Relaxed surfaces of HfNb3C4 (Cmmm)

Miller indices refer to the conventional cell with roughly a = 6.4 Å, b = 9.0 Å, c = 3.2 Å. A slab's termination, or an adsorbate's site, needn't be the most stable one. Unless it was free, the lattice is the bulk crystal's, which may come from another functional.

A (010) slab (12 C, 3 Hf and 9 Nb atoms), relaxed in r2SCAN with the first 8 atoms held:
24
Lattice="3.1942 0 0 0 6.3961 0 0 0 26.2999" pbc="T T F"
Nb 1.597 1.599 12.032
C 0 3.198 12.012
Nb 1.597 4.797 12.032
C 0 0 12.051
Nb 0 0 14.288
C 1.597 1.573 14.288
Hf 0 3.198 14.288
C 1.597 4.823 14.288
C 0 0 7.491
C 0 3.198 7.491
Nb 1.597 1.61 7.661
Nb 1.597 4.787 7.661
Hf 0 0 9.811
C 1.597 1.615 9.751
Nb 0 3.198 9.792
C 1.597 4.781 9.751
Nb 1.597 1.534 16.513
Nb 1.597 4.862 16.513
C 0 0 16.56
C 0 3.198 16.586
Nb 0 3.198 18.642
Hf 0 0 18.755
C 1.597 1.643 18.825
C 1.597 4.753 18.825

A (201) slab (20 C, 5 Hf and 15 Nb atoms), relaxed in r2SCAN:
40
Lattice="6.3867 0 0 0.0111 6.3867 0 0 0 24.0768" pbc="T T F"
C 3.217 3.211 7.5
C 6.369 3.213 7.507
C 3.224 6.363 7.507
C 6.373 6.361 7.492
Hf 1.595 1.592 7.559
Nb 4.782 1.607 7.676
Nb 1.615 4.779 7.676
Nb 4.8 4.791 7.665
C 4.789 4.78 9.732
Hf 0.012 0.012 9.825
Nb 3.165 0.036 9.807
C 1.607 1.605 9.755
C 4.786 1.609 9.767
Nb 0.041 3.165 9.807
Nb 3.18 3.174 9.814
C 1.617 4.783 9.767
C 3.186 0.012 12.038
Nb 1.601 1.599 12.038
Nb 4.795 1.599 12.038
C 0.017 3.186 12.038
C 3.195 3.189 12.016
Nb 1.607 4.792 12.038
Hf 4.8 4.792 12.038
C 0.008 0.008 12.061
Nb 0.023 0.023 14.263
Nb 3.161 0.032 14.27
C 1.595 1.593 14.322
C 4.803 1.589 14.31
Nb 0.037 3.161 14.27
Hf 3.191 3.185 14.252
C 1.597 4.801 14.31
C 4.812 4.804 14.345
Nb 4.807 1.59 16.401
Nb 1.598 4.805 16.401
Nb 4.801 4.792 16.412
Hf 1.608 1.605 16.518
C 3.228 3.222 16.585
C 6.377 3.221 16.57
C 3.232 6.371 16.57
C 6.383 6.372 16.577
